Relaxed structures from a DFT study of a free-standing 0.75 nm thick (110) film of CoSi2 (Fm-3m); 4 atomic layers, with 5 N atoms/nm² adsorbed in an ordered layer on the top face

They can include metastable forms, forms that only their symmetry keeps from distorting, and reference structures, such as a clean host or a free molecule. Many lattices were held, and may come from another functional.

A film (4 Co, 1 N and 8 Si atoms), relaxed in PBEsol:
13
Lattice="3.757 0 0 0 5.3132 0 0 0 20.6" pbc="T T F"
Co 1.887 2.659 7.387
Si 0.008 1.301 7.471
Si 0.009 4.019 7.467
Si 1.884 1.349 9.265
Si 1.885 3.963 9.267
Co 0.007 0 9.355
Si 0 1.291 11.226
Co 1.879 2.654 11.188
Si 3.756 4.019 11.226
Si 1.872 1.405 13.098
Si 1.872 3.903 13.098
Co 3.756 5.311 13.467
N 3.684 0.01 15.028

A film (4 Co, 1 N and 8 Si atoms), relaxed in PBEsol:
13
Lattice="3.757 0 0 0 5.3132 0 0 0 20.6" pbc="T T F"
Si 3.732 1.314 7.502
Co 1.853 2.655 7.465
Si 3.731 3.997 7.502
Si 1.852 1.324 9.305
Si 1.852 3.988 9.304
Co 3.73 5.312 9.395
Si 3.729 1.346 11.242
Co 1.85 2.657 11.171
Si 3.729 3.968 11.243
Co 3.728 0.002 13.023
Si 1.85 1.325 13.164
Si 1.849 3.992 13.162
N 1.849 2.66 14.208

A film (4 Co, 1 N and 8 Si atoms), relaxed in PBEsol:
13
Lattice="3.757 0 0 0 5.3132 0 0 0 20.6" pbc="T T F"
Si 3.615 1.346 7.536
Co 1.737 2.657 7.511
Si 3.615 3.967 7.537
Co 3.584 0 9.362
Si 1.717 1.348 9.373
Si 1.717 3.967 9.373
Si 3.588 1.355 11.177
Si 3.588 3.958 11.176
Co 1.688 2.657 11.353
Co 0.269 0 12.873
Si 2.295 1.38 13.324
Si 2.295 3.934 13.325
N 1.557 0 14.173

A film (4 Co, 1 N and 8 Si atoms), relaxed in PBEsol:
13
Lattice="3.757 0 0 0 5.3132 0 0 0 20.6" pbc="T T F"
Si 0.135 1.327 7.4
Co 2.013 2.655 7.379
Si 0.135 3.983 7.4
Si 2.013 1.326 9.217
Si 2.013 3.985 9.217
Co 0.135 5.312 9.27
Si 0.135 1.353 11.092
Co 2.013 2.655 11.115
Si 0.135 3.957 11.092
Co 0.135 5.312 12.83
Si 2.013 1.228 13.064
Si 2.013 4.083 13.064
N 2.013 2.655 13.93

A film (4 Co, 1 N and 8 Si atoms), relaxed in r2SCAN:
13
Lattice="3.757 0 0 0 5.3132 0 0 0 20.6" pbc="T T F"
Si 0.135 1.324 7.406
Co 2.013 2.655 7.376
Si 0.135 3.987 7.406
Si 2.013 1.332 9.221
Si 2.013 3.979 9.221
Co 0.135 5.312 9.269
Si 0.135 1.345 11.094
Co 2.013 2.655 11.128
Si 0.135 3.966 11.094
Co 0.135 5.312 12.835
Si 2.013 1.209 13.072
Si 2.013 4.102 13.072
N 2.013 2.655 13.874

A film (4 Co, 1 N and 8 Si atoms), relaxed in PBEsol:
13
Lattice="3.757 0 0 0 5.3132 0 0 0 20.6" pbc="T T F"
Co 1.88 2.762 7.459
Si 0.002 1.391 7.557
Si 0.002 4.132 7.557
Si 1.88 1.451 9.334
Si 1.88 4.072 9.334
Co 0.002 0.105 9.484
Co 1.88 2.762 11.208
Si 0.002 1.42 11.342
Si 0.002 4.103 11.342
Si 1.88 1.635 13.176
Si 1.88 3.888 13.176
Co 0.002 0.105 13.313
N 1.88 0.105 14.025

A film (4 Co, 1 N and 8 Si atoms, net moment 0.3 μB), relaxed in r2SCAN:
13
Lattice="3.757 0 0 0 5.3132 0 0 0 20.6" pbc="T T F"
Co 1.88 2.762 7.468
Si 0.002 1.371 7.554
Si 0.002 4.152 7.554
Si 1.88 1.446 9.333
Si 1.88 4.077 9.333
Co 0.002 0.105 9.497
Co 1.88 2.762 11.214
Si 0.002 1.425 11.339
Si 0.002 4.098 11.339
Si 1.88 1.638 13.176
Si 1.88 3.885 13.176
Co 0.002 0.105 13.321
N 1.88 0.105 14.003
